Relaxed point defects in Cu2InAlSe3S (P1)

Each is one defect in a periodic cell, named by the atoms that it adds and removes. Nearby atoms may have rearranged, and its site needn't be the most stable one. Unless it was free, the lattice is the bulk crystal's, which may come from another functional.

One Cu vacancy (Al12Cu23In12S12Se36, charge -1), relaxed in r2SCAN:
95
Lattice="8.433 -8.46 -5.6099 5.5653 5.5805 -11.2173 5.643 5.6708 11.2187" pbc="T T T"
Se 12.711 -1.398 -12.641
Se 9.628 1.192 -12.596
Al 13.866 -2.948 -11.269
Al 8.277 2.658 -11.257
Cu 11.208 -5.65 -11.219
Cu 11.254 -0.062 -11.239
S 12.513 -4.251 -9.961
Se 9.806 -1.616 -9.966
S 6.885 1.386 -9.96
S 12.498 1.39 -9.957
Se 9.771 4.012 -9.939
Cu 11.217 -3.013 -8.564
Cu 5.594 2.634 -8.564
Cu 11.203 2.619 -8.558
In 8.294 -0.092 -8.492
In 13.911 -0.082 -8.5
In 8.23 5.586 -8.527
Se 9.843 -4.243 -6.993
Se 6.831 -1.617 -6.991
Se 12.443 -1.606 -6.997
Se 9.823 1.379 -6.99
Se 15.435 1.391 -6.993
Se 6.816 4.035 -6.991
Se 12.421 4.024 -6.989
Al 11.071 5.503 -5.65
Cu 8.453 -8.415 -5.593
Cu 8.377 -2.871 -5.56
Cu 14.031 -2.818 -5.595
Al 11.09 -0.154 -5.632
Al 5.483 -0.144 -5.645
Al 16.724 -0.116 -5.633
Cu 8.4 2.813 -5.606
Cu 14.018 2.817 -5.592
S 9.722 -6.997 -4.354
S 15.338 -1.406 -4.353
Se 7.009 1.21 -4.353
Se 12.614 1.212 -4.351
Se 7.049 -4.481 -4.297
S 4.106 -1.415 -4.348
S 9.713 -1.435 -4.348
S 9.701 4.217 -4.349
S 15.332 4.216 -4.35
Se 6.981 6.833 -4.342
Se 12.603 6.838 -4.346
Cu 2.804 -0.174 -2.962
Cu 8.42 -0.191 -2.952
Cu 14.041 -0.172 -2.953
Cu 8.408 5.457 -2.951
In 5.556 -2.913 -2.919
In 5.5 2.747 -2.892
In 11.117 2.753 -2.878
Cu 14.048 5.464 -2.949
In 11.101 8.384 -2.886
In 11.075 -2.942 -2.841
In 16.789 2.812 -2.838
Se 9.569 -4.449 -1.417
Se 7.029 -1.413 -1.38
Se 12.644 -1.419 -1.409
Se 4.04 1.223 -1.402
Se 9.641 1.228 -1.39
Se 15.273 1.244 -1.406
Se 7.023 4.219 -1.384
Se 12.648 4.227 -1.388
Se 9.628 6.865 -1.383
Al 8.345 -2.944 -0.051
Cu 11.198 -5.567 -0.016
Al 13.922 -2.921 -0.042
Cu 5.612 0.009 0.012
Cu 11.242 0.014 -0.001
Al 2.676 2.665 -0.026
Al 8.298 2.696 -0.032
Al 13.931 2.698 -0.038
Cu 11.223 5.65 0.007
S 12.543 -4.203 1.25
Se 9.839 -1.567 1.262
S 6.914 1.423 1.26
S 12.545 1.423 1.252
Se 4.193 4.055 1.257
Se 9.822 4.052 1.26
Se 9.805 9.694 1.265
Cu 11.261 -2.96 2.656
In 8.333 -0.043 2.73
In 13.955 -0.042 2.741
Cu 5.61 2.659 2.654
Cu 11.251 2.66 2.653
In 8.315 5.586 2.732
Se 12.474 -1.557 4.223
Se 4.218 1.435 4.226
Se 9.855 1.435 4.217
Se 6.841 4.063 4.221
Se 9.851 7.056 4.219
Al 11.158 -0.055 5.598
Cu 8.439 2.855 5.619
Se 7.016 6.884 6.862
Se 7.064 4.268 9.83
